Relaxed structures: F-43m AlAs(110) on Fm-3m HfO2(110)

3 cells of AlAs(110) on 4 of HfO2(110), with [1-1-2] along [1-10]; the film is strained by +2.6% and +2.6% in the plane and −1.4% along its normal. The learned potential PET-MAD placed the film on the substrate, for up to three pairs of terminations. DFT then relaxed up to 6 Å on each side of the interface, with the rest of the substrate held and the rest of the film rigid, and the same atoms of each slab alone.

The strained slab of F-43m AlAs(110) alone (27 Al and 27 As atoms), relaxed in r2SCAN+rVV10:
54
Lattice="7.1247 0 0 0 10.0759 0 0 0 30.24" pbc="T T F"
As 4.141 1.199 7.051
As 6.516 4.556 7.053
As 1.767 7.917 7.052
Al 6.262 2.218 7.712
Al 1.511 5.578 7.714
Al 3.888 8.936 7.712
Al 3.056 1.968 9.116
Al 5.431 5.327 9.117
Al 0.681 8.686 9.116
As 0.708 1.11 9.202
As 3.083 4.468 9.203
As 5.458 7.827 9.202
As 4.241 1.132 11.157
Al 6.603 1.98 11.185
As 6.616 4.491 11.157
Al 1.853 5.339 11.185
As 1.866 7.85 11.157
Al 4.228 8.698 11.185
As 0.697 1.118 13.144
Al 3.048 1.974 13.144
As 3.072 4.477 13.144
Al 5.423 5.332 13.144
As 5.447 7.836 13.144
Al 0.673 8.691 13.144
As 4.259 1.118 15.12
Al 6.61 1.974 15.121
As 6.634 4.477 15.12
Al 1.86 5.332 15.121
As 1.885 7.836 15.12
Al 4.235 8.691 15.121
As 0.697 1.118 17.097
Al 3.048 1.974 17.097
As 3.072 4.477 17.097
Al 5.423 5.332 17.097
As 5.447 7.836 17.097
Al 0.673 8.691 17.097
As 4.24 1.133 19.084
Al 6.601 1.982 19.056
As 6.615 4.492 19.084
Al 1.851 5.341 19.056
As 1.865 7.851 19.084
Al 4.226 8.7 19.056
As 0.707 1.111 21.038
As 3.082 4.469 21.038
As 5.457 7.828 21.038
Al 3.056 1.968 21.125
Al 5.431 5.327 21.125
Al 0.681 8.686 21.125
Al 6.262 2.219 22.528
Al 1.512 5.578 22.528
Al 3.887 8.936 22.528
As 4.142 1.199 23.189
As 6.517 4.557 23.189
As 1.767 7.916 23.189
